Relaxed structures from a DFT study of an adlayer of chd on Rh(211)

They can include metastable forms and reference structures, such as a clean host or a free molecule. Learned potentials proposed many of the starting structures, and made any amorphous part.

A slab (C6H8Rh120), relaxed in rev-vdW-DF2 with the first 60 atoms held:
134
Lattice="13.4753 0 0 -2.6951 13.2031 0 0 0 27.5" pbc="T T F"
Rh 6.738 0 6
Rh -0.27 1.32 6
Rh 6.199 2.641 6
Rh -0.808 3.961 6
Rh 5.66 5.281 6
Rh -1.347 6.601 6
Rh 5.121 7.922 6
Rh -1.887 9.242 6
Rh 4.582 10.562 6
Rh -2.426 11.883 6
Rh 2.156 0.44 6.778
Rh 8.624 1.76 6.778
Rh 1.617 3.081 6.778
Rh 8.085 4.401 6.778
Rh 1.078 5.721 6.778
Rh 7.546 7.042 6.778
Rh 0.539 8.362 6.778
Rh 7.007 9.682 6.778
Rh 0 11.002 6.778
Rh 6.468 12.323 6.778
Rh 11.05 0.88 7.556
Rh 4.043 2.2 7.556
Rh 10.511 3.521 7.556
Rh 3.504 4.841 7.556
Rh 9.972 6.161 7.556
Rh 2.965 7.482 7.556
Rh 9.433 8.802 7.556
Rh 2.426 10.122 7.556
Rh 8.894 11.443 7.556
Rh 1.887 12.763 7.556
Rh 0 0 8.334
Rh 6.468 1.32 8.334
Rh -0.539 2.641 8.334
Rh 5.929 3.961 8.334
Rh -1.078 5.281 8.334
Rh 5.39 6.601 8.334
Rh -1.617 7.922 8.334
Rh 4.851 9.242 8.334
Rh -2.156 10.562 8.334
Rh 4.312 11.883 8.334
Rh 8.894 0.44 9.112
Rh 1.887 1.76 9.112
Rh 8.355 3.081 9.112
Rh 1.347 4.401 9.112
Rh 7.816 5.721 9.112
Rh 0.808 7.042 9.112
Rh 7.277 8.362 9.112
Rh 0.27 9.682 9.112
Rh 6.738 11.002 9.112
Rh -0.269 12.323 9.112
Rh 4.312 0.88 9.89
Rh 10.78 2.2 9.89
Rh 3.773 3.521 9.89
Rh 10.241 4.841 9.89
Rh 3.234 6.161 9.89
Rh 9.702 7.482 9.89
Rh 2.695 8.802 9.89
Rh 9.163 10.122 9.89
Rh 2.156 11.443 9.89
Rh 8.624 12.763 9.89
Rh 13.188 1.317 10.654
Rh 6.174 2.638 10.654
Rh 12.648 3.958 10.653
Rh 5.636 5.278 10.654
Rh 12.109 6.597 10.653
Rh 5.098 7.917 10.654
Rh 11.57 9.238 10.653
Rh 4.559 10.555 10.655
Rh 11.031 11.879 10.655
Rh 4.02 13.198 10.659
Rh 2.13 0.43 11.399
Rh 8.597 1.755 11.387
Rh 1.59 3.07 11.396
Rh 8.051 4.394 11.392
Rh 1.05 5.715 11.393
Rh 7.512 7.034 11.393
Rh 0.509 8.359 11.395
Rh 6.974 9.675 11.392
Rh -0.028 11 11.399
Rh 6.439 12.317 11.39
Rh 11.049 0.88 12.177
Rh 4.045 2.175 12.208
Rh 10.511 3.521 12.176
Rh 3.503 4.829 12.182
Rh 9.97 6.162 12.176
Rh 2.959 7.494 12.182
Rh 9.429 8.802 12.176
Rh 2.418 10.145 12.203
Rh 8.888 11.442 12.175
Rh 1.891 12.764 12.212
Rh 13.468 0.006 13.039
Rh 6.48 1.329 13.012
Rh 12.934 2.646 13.036
Rh 5.933 3.964 13.037
Rh 12.395 5.284 13.037
Rh 5.388 6.605 13.037
Rh 11.854 7.92 13.035
Rh 4.855 9.249 13.036
Rh 11.312 10.559 13.038
Rh 4.322 11.887 13.025
Rh 8.89 0.442 13.695
Rh 1.862 1.765 13.697
Rh 8.35 3.083 13.691
Rh 1.332 4.401 13.692
Rh 7.804 5.72 13.693
Rh 0.794 7.035 13.691
Rh 7.264 8.361 13.693
Rh 0.246 9.666 13.693
Rh 6.728 11.004 13.695
Rh -0.316 12.314 13.687
Rh 10.726 2.191 14.414
Rh 3.71 3.524 14.412
Rh 10.186 4.832 14.413
Rh 3.172 6.148 14.41
Rh 9.643 7.471 14.413
Rh 2.639 8.772 14.409
Rh 9.105 10.111 14.413
Rh 8.568 12.75 14.415
Rh 4.264 0.884 14.491
Rh 2.099 11.404 14.49
H 7.007 0.677 15.625
C 3.936 0.164 16.534
C 5.065 1.023 16.502
H 4.821 11.781 16.509
C 1.408 11.917 16.495
C 6.48 0.49 16.585
C 2.71 11.349 16.551
H 0.527 11.3 16.692
H 2.958 0.558 16.824
H 4.921 2.059 16.823
H 2.784 10.297 16.853
C 3.895 12.198 16.938
H 7.036 1.087 17.328
H 3.995 12.094 18.037

A slab (C6H8Rh120), relaxed in rev-vdW-DF2 with the first 60 atoms held:
134
Lattice="13.4753 0 0 -2.6951 13.2031 0 0 0 27.5" pbc="T T F"
Rh 6.738 0 6
Rh -0.27 1.32 6
Rh 6.199 2.641 6
Rh -0.808 3.961 6
Rh 5.66 5.281 6
Rh -1.347 6.601 6
Rh 5.121 7.922 6
Rh -1.887 9.242 6
Rh 4.582 10.562 6
Rh -2.426 11.883 6
Rh 2.156 0.44 6.778
Rh 8.624 1.76 6.778
Rh 1.617 3.081 6.778
Rh 8.085 4.401 6.778
Rh 1.078 5.721 6.778
Rh 7.546 7.042 6.778
Rh 0.539 8.362 6.778
Rh 7.007 9.682 6.778
Rh 0 11.002 6.778
Rh 6.468 12.323 6.778
Rh 11.05 0.88 7.556
Rh 4.043 2.2 7.556
Rh 10.511 3.521 7.556
Rh 3.504 4.841 7.556
Rh 9.972 6.161 7.556
Rh 2.965 7.482 7.556
Rh 9.433 8.802 7.556
Rh 2.426 10.122 7.556
Rh 8.894 11.443 7.556
Rh 1.887 12.763 7.556
Rh 0 0 8.334
Rh 6.468 1.32 8.334
Rh -0.539 2.641 8.334
Rh 5.929 3.961 8.334
Rh -1.078 5.281 8.334
Rh 5.39 6.601 8.334
Rh -1.617 7.922 8.334
Rh 4.851 9.242 8.334
Rh -2.156 10.562 8.334
Rh 4.312 11.883 8.334
Rh 8.894 0.44 9.112
Rh 1.887 1.76 9.112
Rh 8.355 3.081 9.112
Rh 1.347 4.401 9.112
Rh 7.816 5.721 9.112
Rh 0.808 7.042 9.112
Rh 7.277 8.362 9.112
Rh 0.27 9.682 9.112
Rh 6.738 11.002 9.112
Rh -0.269 12.323 9.112
Rh 4.312 0.88 9.89
Rh 10.78 2.2 9.89
Rh 3.773 3.521 9.89
Rh 10.241 4.841 9.89
Rh 3.234 6.161 9.89
Rh 9.702 7.482 9.89
Rh 2.695 8.802 9.89
Rh 9.163 10.122 9.89
Rh 2.156 11.443 9.89
Rh 8.624 12.763 9.89
Rh 13.187 1.317 10.652
Rh 6.175 2.637 10.655
Rh 12.647 3.957 10.652
Rh 5.637 5.277 10.655
Rh 12.109 6.599 10.654
Rh 5.098 7.916 10.658
Rh 11.571 9.24 10.656
Rh 4.561 10.559 10.657
Rh 11.031 11.879 10.653
Rh 4.019 13.201 10.656
Rh 2.126 0.429 11.396
Rh 8.59 1.754 11.393
Rh 1.587 3.075 11.391
Rh 8.05 4.394 11.393
Rh 1.046 5.721 11.395
Rh 7.512 7.034 11.393
Rh 0.511 8.359 11.399
Rh 6.981 9.676 11.389
Rh -0.026 10.993 11.401
Rh 6.439 12.317 11.39
Rh 11.048 0.881 12.176
Rh 4.041 2.188 12.182
Rh 10.506 3.522 12.176
Rh 3.497 4.854 12.181
Rh 9.969 6.163 12.176
Rh 2.958 7.504 12.208
Rh 9.431 8.802 12.176
Rh 2.425 10.119 12.201
Rh 8.893 11.443 12.176
Rh 1.887 12.742 12.204
Rh 13.465 0.009 13.033
Rh 6.471 1.322 13.037
Rh 12.931 2.645 13.038
Rh 5.926 3.964 13.038
Rh 12.389 5.28 13.033
Rh 5.391 6.609 13.039
Rh 11.856 7.925 13.039
Rh 4.869 9.252 13.023
Rh 11.314 10.571 13.041
Rh 4.329 11.886 13.019
Rh 8.887 0.441 13.694
Rh 1.863 1.764 13.69
Rh 8.342 3.08 13.694
Rh 1.327 4.394 13.69
Rh 7.803 5.721 13.694
Rh 0.79 7.027 13.691
Rh 7.27 8.363 13.694
Rh 0.244 9.688 13.698
Rh 6.735 11.004 13.694
Rh -0.298 12.333 13.696
Rh 4.235 0.894 14.41
Rh 10.723 2.191 14.414
Rh 3.71 3.51 14.41
Rh 10.182 4.831 14.413
Rh 3.17 6.123 14.411
Rh 9.646 7.47 14.414
Rh 9.109 10.112 14.414
Rh 8.569 12.753 14.415
Rh 2.652 8.79 14.481
Rh 2.136 11.465 14.479
H 0.062 9.322 15.861
C 3.217 9.534 16.443
C 3.127 10.985 16.362
H 4.062 11.553 16.351
C 2.042 8.744 16.573
H 4.202 9.09 16.618
C 1.887 11.635 16.617
C 0.686 9.384 16.794
H 2.158 7.716 16.928
H 1.927 12.695 16.895
H -0.21 11.346 17.047
C 0.755 10.852 17.237
H 0.115 8.79 17.527
H 0.912 10.886 18.334

A slab (C6H8Rh120), relaxed in rev-vdW-DF2 with the first 60 atoms held:
134
Lattice="13.4753 0 0 -2.6951 13.2031 0 0 0 27.5" pbc="T T F"
Rh 6.738 0 6
Rh -0.27 1.32 6
Rh 6.199 2.641 6
Rh -0.808 3.961 6
Rh 5.66 5.281 6
Rh -1.347 6.601 6
Rh 5.121 7.922 6
Rh -1.887 9.242 6
Rh 4.582 10.562 6
Rh -2.426 11.883 6
Rh 2.156 0.44 6.778
Rh 8.624 1.76 6.778
Rh 1.617 3.081 6.778
Rh 8.085 4.401 6.778
Rh 1.078 5.721 6.778
Rh 7.546 7.042 6.778
Rh 0.539 8.362 6.778
Rh 7.007 9.682 6.778
Rh 0 11.002 6.778
Rh 6.468 12.323 6.778
Rh 11.05 0.88 7.556
Rh 4.043 2.2 7.556
Rh 10.511 3.521 7.556
Rh 3.504 4.841 7.556
Rh 9.972 6.161 7.556
Rh 2.965 7.482 7.556
Rh 9.433 8.802 7.556
Rh 2.426 10.122 7.556
Rh 8.894 11.443 7.556
Rh 1.887 12.763 7.556
Rh 0 0 8.334
Rh 6.468 1.32 8.334
Rh -0.539 2.641 8.334
Rh 5.929 3.961 8.334
Rh -1.078 5.281 8.334
Rh 5.39 6.601 8.334
Rh -1.617 7.922 8.334
Rh 4.851 9.242 8.334
Rh -2.156 10.562 8.334
Rh 4.312 11.883 8.334
Rh 8.894 0.44 9.112
Rh 1.887 1.76 9.112
Rh 8.355 3.081 9.112
Rh 1.347 4.401 9.112
Rh 7.816 5.721 9.112
Rh 0.808 7.042 9.112
Rh 7.277 8.362 9.112
Rh 0.27 9.682 9.112
Rh 6.738 11.002 9.112
Rh -0.269 12.323 9.112
Rh 4.312 0.88 9.89
Rh 10.78 2.2 9.89
Rh 3.773 3.521 9.89
Rh 10.241 4.841 9.89
Rh 3.234 6.161 9.89
Rh 9.702 7.482 9.89
Rh 2.695 8.802 9.89
Rh 9.163 10.122 9.89
Rh 2.156 11.443 9.89
Rh 8.624 12.763 9.89
Rh 13.188 1.32 10.654
Rh 6.176 2.638 10.654
Rh 12.649 3.962 10.659
Rh 5.638 5.278 10.658
Rh 12.114 6.598 10.655
Rh 5.104 7.917 10.659
Rh 11.572 9.236 10.658
Rh 4.559 10.556 10.658
Rh 11.03 11.879 10.652
Rh 4.02 13.199 10.654
Rh 2.125 0.434 11.39
Rh 8.59 1.753 11.393
Rh 1.583 3.09 11.401
Rh 8.052 4.394 11.392
Rh 1.049 5.725 11.424
Rh 7.518 7.034 11.393
Rh 0.516 8.346 11.409
Rh 6.979 9.676 11.391
Rh -0.029 10.988 11.393
Rh 6.433 12.314 11.393
Rh 11.045 0.879 12.176
Rh 4.035 2.211 12.178
Rh 10.506 3.519 12.176
Rh 3.498 4.871 12.203
Rh 9.971 6.162 12.177
Rh 2.958 7.476 12.192
Rh 9.43 8.803 12.178
Rh 2.426 10.102 12.186
Rh 8.89 11.443 12.176
Rh 1.885 12.753 12.176
Rh 13.47 0.001 13.037
Rh 6.466 1.324 13.036
Rh 12.927 2.635 13.035
Rh 5.933 3.971 13.035
Rh 12.392 5.286 13.035
Rh 5.396 6.614 13.035
Rh 11.851 7.925 13.033
Rh 4.856 9.24 13.031
Rh 11.31 10.571 13.033
Rh 4.309 11.881 13.039
Rh 8.879 0.437 13.692
Rh 1.869 1.744 13.689
Rh 8.343 3.079 13.694
Rh 1.339 4.375 13.7
Rh 7.81 5.72 13.696
Rh 7.27 8.364 13.696
Rh 0.245 9.704 13.675
Rh 6.725 11.001 13.694
Rh -0.289 12.326 13.69
Rh 0.757 7.053 13.814
Rh 4.253 0.858 14.409
Rh 10.721 2.189 14.413
Rh 3.739 3.466 14.404
Rh 10.187 4.829 14.416
Rh 9.646 7.47 14.415
Rh 9.106 10.112 14.415
Rh 2.096 11.448 14.408
Rh 8.564 12.752 14.414
Rh 3.215 6.106 14.491
Rh 2.632 8.786 14.459
H 1.104 4.348 15.827
C 0.493 7.4 15.912
H -0.34 8.117 15.967
H -0.765 5.681 16.327
C 1.796 8.014 16.257
C 2.69 5.68 16.524
C 2.89 7.096 16.521
C 1.301 5.087 16.656
C 0.178 6.125 16.684
H 1.797 8.977 16.794
H 3.827 7.501 16.911
H 3.501 5.082 16.957
H 1.263 4.454 17.561
H 0.006 6.431 17.736

A slab (C12H16Rh120), relaxed in rev-vdW-DF2 with the first 60 atoms held:
148
Lattice="13.4753 0 0 -2.6951 13.2031 0 0 0 27.5" pbc="T T F"
Rh 6.738 0 6
Rh -0.27 1.32 6
Rh 6.199 2.641 6
Rh -0.808 3.961 6
Rh 5.66 5.281 6
Rh -1.347 6.601 6
Rh 5.121 7.922 6
Rh -1.887 9.242 6
Rh 4.582 10.562 6
Rh -2.426 11.883 6
Rh 2.156 0.44 6.778
Rh 8.624 1.76 6.778
Rh 1.617 3.081 6.778
Rh 8.085 4.401 6.778
Rh 1.078 5.721 6.778
Rh 7.546 7.042 6.778
Rh 0.539 8.362 6.778
Rh 7.007 9.682 6.778
Rh 0 11.002 6.778
Rh 6.468 12.323 6.778
Rh 11.05 0.88 7.556
Rh 4.043 2.2 7.556
Rh 10.511 3.521 7.556
Rh 3.504 4.841 7.556
Rh 9.972 6.161 7.556
Rh 2.965 7.482 7.556
Rh 9.433 8.802 7.556
Rh 2.426 10.122 7.556
Rh 8.894 11.443 7.556
Rh 1.887 12.763 7.556
Rh 0 0 8.334
Rh 6.468 1.32 8.334
Rh -0.539 2.641 8.334
Rh 5.929 3.961 8.334
Rh -1.078 5.281 8.334
Rh 5.39 6.601 8.334
Rh -1.617 7.922 8.334
Rh 4.851 9.242 8.334
Rh -2.156 10.562 8.334
Rh 4.312 11.883 8.334
Rh 8.894 0.44 9.112
Rh 1.887 1.76 9.112
Rh 8.355 3.081 9.112
Rh 1.347 4.401 9.112
Rh 7.816 5.721 9.112
Rh 0.808 7.042 9.112
Rh 7.277 8.362 9.112
Rh 0.27 9.682 9.112
Rh 6.738 11.002 9.112
Rh -0.269 12.323 9.112
Rh 4.312 0.88 9.89
Rh 10.78 2.2 9.89
Rh 3.773 3.521 9.89
Rh 10.241 4.841 9.89
Rh 3.234 6.161 9.89
Rh 9.702 7.482 9.89
Rh 2.695 8.802 9.89
Rh 9.163 10.122 9.89
Rh 2.156 11.443 9.89
Rh 8.624 12.763 9.89
Rh 13.185 1.315 10.657
Rh 6.176 2.639 10.652
Rh 12.644 3.96 10.651
Rh 5.638 5.279 10.652
Rh 12.106 6.598 10.652
Rh 5.1 7.916 10.652
Rh 11.568 9.237 10.652
Rh 4.561 10.555 10.653
Rh 11.029 11.876 10.655
Rh 4.022 13.199 10.659
Rh 2.134 0.431 11.398
Rh 8.604 1.753 11.395
Rh 1.597 3.072 11.391
Rh 8.057 4.39 11.396
Rh 1.049 5.715 11.393
Rh 7.516 7.035 11.395
Rh 0.508 8.358 11.395
Rh 6.977 9.68 11.396
Rh -0.028 11 11.399
Rh 6.444 12.322 11.398
Rh 11.056 0.882 12.212
Rh 4.049 2.174 12.209
Rh 10.518 3.496 12.207
Rh 3.508 4.829 12.18
Rh 9.973 6.15 12.18
Rh 2.961 7.495 12.182
Rh 9.427 8.816 12.181
Rh 2.418 10.144 12.201
Rh 8.884 11.466 12.203
Rh 1.889 12.764 12.211
Rh 0.003 0.007 13.024
Rh 6.475 1.333 13.009
Rh -0.528 2.652 13.006
Rh 5.931 3.967 13.034
Rh -1.076 5.284 13.035
Rh 5.387 6.604 13.036
Rh 11.852 7.92 13.034
Rh 4.852 9.245 13.033
Rh 11.317 10.563 13.035
Rh 4.315 11.879 13.023
Rh 8.854 0.436 13.691
Rh 1.873 1.768 13.7
Rh 8.339 3.089 13.696
Rh 1.34 4.404 13.691
Rh 7.801 5.721 13.693
Rh 0.794 7.034 13.692
Rh 7.261 8.357 13.692
Rh 0.244 9.665 13.693
Rh 6.717 10.99 13.697
Rh -0.313 12.319 13.689
Rh 3.715 3.526 14.414
Rh 10.182 4.848 14.412
Rh 3.176 6.149 14.41
Rh 9.64 7.469 14.41
Rh 2.638 8.771 14.409
Rh 9.107 10.093 14.41
Rh 4.282 0.885 14.497
Rh 10.746 2.211 14.493
Rh 2.092 11.399 14.492
Rh 8.572 12.727 14.496
H 7.06 0.558 15.616
H 0.05 2.022 15.614
H -2.158 13.107 16.442
C 10.606 0.059 16.507
C 3.972 0.172 16.538
C 5.131 0.989 16.491
C 10.448 1.51 16.541
C 11.582 2.362 16.488
H 4.793 11.652 16.527
C 1.391 11.919 16.493
C 9.21 12.684 16.544
C 6.526 0.403 16.579
C 12.995 1.824 16.57
C 2.672 11.303 16.554
H 0.488 11.332 16.683
H 7.032 12.649 16.724
H 3.014 0.6 16.846
H 9.477 1.913 16.843
H 5.029 2.031 16.81
H 11.448 3.402 16.801
C 13.104 0.324 16.908
H 2.706 10.25 16.858
H 9.282 11.634 16.853
C 3.884 12.111 16.95
H 7.101 0.986 17.321
H 0.073 2.413 17.322
H 13.238 0.209 18.002
H 3.972 12.015 18.051

A slab (C12H16Rh120), relaxed in rev-vdW-DF2 with the first 60 atoms held:
148
Lattice="13.4753 0 0 -2.6951 13.2031 0 0 0 27.5" pbc="T T F"
Rh 6.738 0 6
Rh -0.27 1.32 6
Rh 6.199 2.641 6
Rh -0.808 3.961 6
Rh 5.66 5.281 6
Rh -1.347 6.601 6
Rh 5.121 7.922 6
Rh -1.887 9.242 6
Rh 4.582 10.562 6
Rh -2.426 11.883 6
Rh 2.156 0.44 6.778
Rh 8.624 1.76 6.778
Rh 1.617 3.081 6.778
Rh 8.085 4.401 6.778
Rh 1.078 5.721 6.778
Rh 7.546 7.042 6.778
Rh 0.539 8.362 6.778
Rh 7.007 9.682 6.778
Rh 0 11.002 6.778
Rh 6.468 12.323 6.778
Rh 11.05 0.88 7.556
Rh 4.043 2.2 7.556
Rh 10.511 3.521 7.556
Rh 3.504 4.841 7.556
Rh 9.972 6.161 7.556
Rh 2.965 7.482 7.556
Rh 9.433 8.802 7.556
Rh 2.426 10.122 7.556
Rh 8.894 11.443 7.556
Rh 1.887 12.763 7.556
Rh 0 0 8.334
Rh 6.468 1.32 8.334
Rh -0.539 2.641 8.334
Rh 5.929 3.961 8.334
Rh -1.078 5.281 8.334
Rh 5.39 6.601 8.334
Rh -1.617 7.922 8.334
Rh 4.851 9.242 8.334
Rh -2.156 10.562 8.334
Rh 4.312 11.883 8.334
Rh 8.894 0.44 9.112
Rh 1.887 1.76 9.112
Rh 8.355 3.081 9.112
Rh 1.347 4.401 9.112
Rh 7.816 5.721 9.112
Rh 0.808 7.042 9.112
Rh 7.277 8.362 9.112
Rh 0.27 9.682 9.112
Rh 6.738 11.002 9.112
Rh -0.269 12.323 9.112
Rh 4.312 0.88 9.89
Rh 10.78 2.2 9.89
Rh 3.773 3.521 9.89
Rh 10.241 4.841 9.89
Rh 3.234 6.161 9.89
Rh 9.702 7.482 9.89
Rh 2.695 8.802 9.89
Rh 9.163 10.122 9.89
Rh 2.156 11.443 9.89
Rh 8.624 12.763 9.89
Rh 13.185 1.315 10.657
Rh 6.179 2.636 10.653
Rh 12.644 3.959 10.652
Rh 5.639 5.275 10.653
Rh 12.106 6.599 10.654
Rh 5.099 7.916 10.657
Rh 11.569 9.238 10.653
Rh 4.559 10.56 10.652
Rh 11.029 11.876 10.653
Rh 4.021 13.2 10.654
Rh 2.132 0.435 11.391
Rh 8.597 1.75 11.401
Rh 1.594 3.081 11.39
Rh 8.058 4.39 11.396
Rh 1.049 5.719 11.399
Rh 7.522 7.036 11.391
Rh 0.512 8.352 11.4
Rh 6.983 9.682 11.39
Rh -0.027 10.992 11.396
Rh 6.439 12.321 11.398
Rh 11.055 0.883 12.211
Rh 4.04 2.213 12.181
Rh 10.513 3.495 12.207
Rh 3.501 4.865 12.203
Rh 9.97 6.149 12.18
Rh 2.97 7.484 12.211
Rh 9.431 8.815 12.181
Rh 2.428 10.097 12.206
Rh 8.89 11.466 12.201
Rh 1.885 12.75 12.18
Rh 0.008 0.003 13.023
Rh 6.46 1.326 13.038
Rh -0.529 2.645 13.007
Rh 5.931 3.971 13.033
Rh 12.395 5.277 13.036
Rh 5.399 6.606 13.023
Rh 11.849 7.927 13.038
Rh 4.859 9.246 13.009
Rh -2.154 10.572 13.034
Rh 4.31 11.879 13.036
Rh 8.849 0.434 13.687
Rh 1.88 1.758 13.694
Rh 8.332 3.086 13.699
Rh 1.332 4.389 13.692
Rh 7.803 5.723 13.695
Rh 0.762 7.034 13.687
Rh 7.27 8.358 13.693
Rh 0.245 9.688 13.698
Rh 6.72 10.989 13.691
Rh -0.283 12.326 13.695
Rh 4.253 0.866 14.412
Rh 3.722 3.493 14.411
Rh 10.179 4.845 14.412
Rh 9.643 7.467 14.412
Rh 9.111 10.094 14.41
Rh 2.093 11.447 14.412
Rh 10.743 2.208 14.493
Rh 3.185 6.127 14.491
Rh 2.644 8.809 14.492
Rh 8.566 12.723 14.491
H 0.029 1.926 15.611
H 5.385 8.667 15.644
C 10.563 0.043 16.491
C 10.427 1.496 16.535
C 11.574 2.33 16.494
C 3.813 6.091 16.546
C 2.502 6.639 16.497
H 5.916 6.559 16.48
C 2.313 8.087 16.533
C 3.429 8.963 16.504
H -2.197 13.034 16.53
C 12.977 1.764 16.576
C 4.852 8.454 16.595
C 9.158 12.649 16.553
H 1.631 6.009 16.699
H 6.973 12.647 16.681
H 9.459 1.91 16.832
H 11.455 3.37 16.812
H 3.905 5.04 16.847
H 1.328 8.466 16.818
H 3.267 9.997 16.825
C 13.053 0.272 16.947
C 4.989 6.956 16.927
H 9.207 11.596 16.856
H 0.078 2.356 17.309
H 5.389 9.05 17.354
H 13.139 0.178 18.049
H 5.106 6.84 18.024

A slab (C12H16Rh120), relaxed in rev-vdW-DF2 with the first 60 atoms held:
148
Lattice="13.4753 0 0 -2.6951 13.2031 0 0 0 27.5" pbc="T T F"
Rh 6.738 0 6
Rh -0.27 1.32 6
Rh 6.199 2.641 6
Rh -0.808 3.961 6
Rh 5.66 5.281 6
Rh -1.347 6.601 6
Rh 5.121 7.922 6
Rh -1.887 9.242 6
Rh 4.582 10.562 6
Rh -2.426 11.883 6
Rh 2.156 0.44 6.778
Rh 8.624 1.76 6.778
Rh 1.617 3.081 6.778
Rh 8.085 4.401 6.778
Rh 1.078 5.721 6.778
Rh 7.546 7.042 6.778
Rh 0.539 8.362 6.778
Rh 7.007 9.682 6.778
Rh 0 11.002 6.778
Rh 6.468 12.323 6.778
Rh 11.05 0.88 7.556
Rh 4.043 2.2 7.556
Rh 10.511 3.521 7.556
Rh 3.504 4.841 7.556
Rh 9.972 6.161 7.556
Rh 2.965 7.482 7.556
Rh 9.433 8.802 7.556
Rh 2.426 10.122 7.556
Rh 8.894 11.443 7.556
Rh 1.887 12.763 7.556
Rh 0 0 8.334
Rh 6.468 1.32 8.334
Rh -0.539 2.641 8.334
Rh 5.929 3.961 8.334
Rh -1.078 5.281 8.334
Rh 5.39 6.601 8.334
Rh -1.617 7.922 8.334
Rh 4.851 9.242 8.334
Rh -2.156 10.562 8.334
Rh 4.312 11.883 8.334
Rh 8.894 0.44 9.112
Rh 1.887 1.76 9.112
Rh 8.355 3.081 9.112
Rh 1.347 4.401 9.112
Rh 7.816 5.721 9.112
Rh 0.808 7.042 9.112
Rh 7.277 8.362 9.112
Rh 0.27 9.682 9.112
Rh 6.738 11.002 9.112
Rh -0.269 12.323 9.112
Rh 4.312 0.88 9.89
Rh 10.78 2.2 9.89
Rh 3.773 3.521 9.89
Rh 10.241 4.841 9.89
Rh 3.234 6.161 9.89
Rh 9.702 7.482 9.89
Rh 2.695 8.802 9.89
Rh 9.163 10.122 9.89
Rh 2.156 11.443 9.89
Rh 8.624 12.763 9.89
Rh 13.185 1.315 10.652
Rh 6.178 2.636 10.652
Rh 12.646 3.954 10.653
Rh 5.639 5.274 10.655
Rh 12.107 6.597 10.659
Rh 5.1 7.917 10.658
Rh 11.566 9.24 10.652
Rh 4.559 10.561 10.651
Rh 11.028 11.88 10.652
Rh 4.02 13.199 10.652
Rh 2.126 0.433 11.395
Rh 8.593 1.757 11.395
Rh 1.587 3.078 11.395
Rh 8.057 4.398 11.399
Rh 1.054 5.72 11.397
Rh 7.524 7.033 11.398
Rh 0.519 8.354 11.395
Rh 6.987 9.673 11.391
Rh -0.028 10.991 11.396
Rh 6.439 12.316 11.393
Rh 11.046 0.893 12.182
Rh 4.037 2.213 12.181
Rh 10.503 3.543 12.201
Rh 3.494 4.863 12.201
Rh 9.974 6.162 12.211
Rh 2.971 7.483 12.212
Rh 9.439 8.775 12.209
Rh 2.433 10.097 12.208
Rh 8.898 11.43 12.18
Rh 1.888 12.751 12.18
Rh 13.472 0.002 13.036
Rh 6.462 1.318 13.034
Rh -0.539 2.643 13.033
Rh 5.927 3.961 13.035
Rh -1.076 5.277 13.023
Rh 5.392 6.607 13.024
Rh -1.61 7.935 13.009
Rh 4.862 9.254 13.006
Rh -2.154 10.568 13.034
Rh 4.314 11.885 13.036
Rh 8.879 0.433 13.692
Rh 1.871 1.754 13.692
Rh 8.329 3.063 13.693
Rh 1.325 4.386 13.696
Rh 7.772 5.717 13.689
Rh 0.769 7.038 13.691
Rh 7.262 8.369 13.701
Rh 0.255 9.69 13.697
Rh 6.73 11.005 13.691
Rh -0.284 12.322 13.693
Rh 4.25 0.867 14.41
Rh 10.723 2.17 14.409
Rh 3.717 3.49 14.409
Rh 9.104 10.127 14.414
Rh 2.097 11.448 14.412
Rh 8.566 12.751 14.41
Rh 10.177 4.798 14.493
Rh 3.177 6.121 14.495
Rh 9.673 7.487 14.496
Rh 2.666 8.81 14.495
H -1.024 7.167 15.614
H 5.447 8.537 15.608
H -0.596 5.056 16.522
C 9.478 5.323 16.494
H 5.903 6.429 16.489
C 2.498 6.649 16.502
C 9.363 6.778 16.538
C 10.522 7.596 16.489
C 2.365 8.103 16.54
C 3.515 8.934 16.488
C 10.759 4.707 16.554
C 3.787 6.048 16.551
C 11.917 7.01 16.577
C 4.917 8.367 16.571
H 8.576 4.735 16.685
H 1.607 6.051 16.707
H 8.405 7.207 16.846
H 1.402 8.522 16.845
H 10.42 8.638 16.807
H 3.401 9.976 16.803
H 10.793 3.654 16.859
H 3.835 4.996 16.858
C 11.971 5.515 16.948
C 4.994 6.871 16.931
H -0.984 7.593 17.319
H 5.489 8.956 17.31
H 12.062 5.418 18.048
H 5.102 6.768 18.029
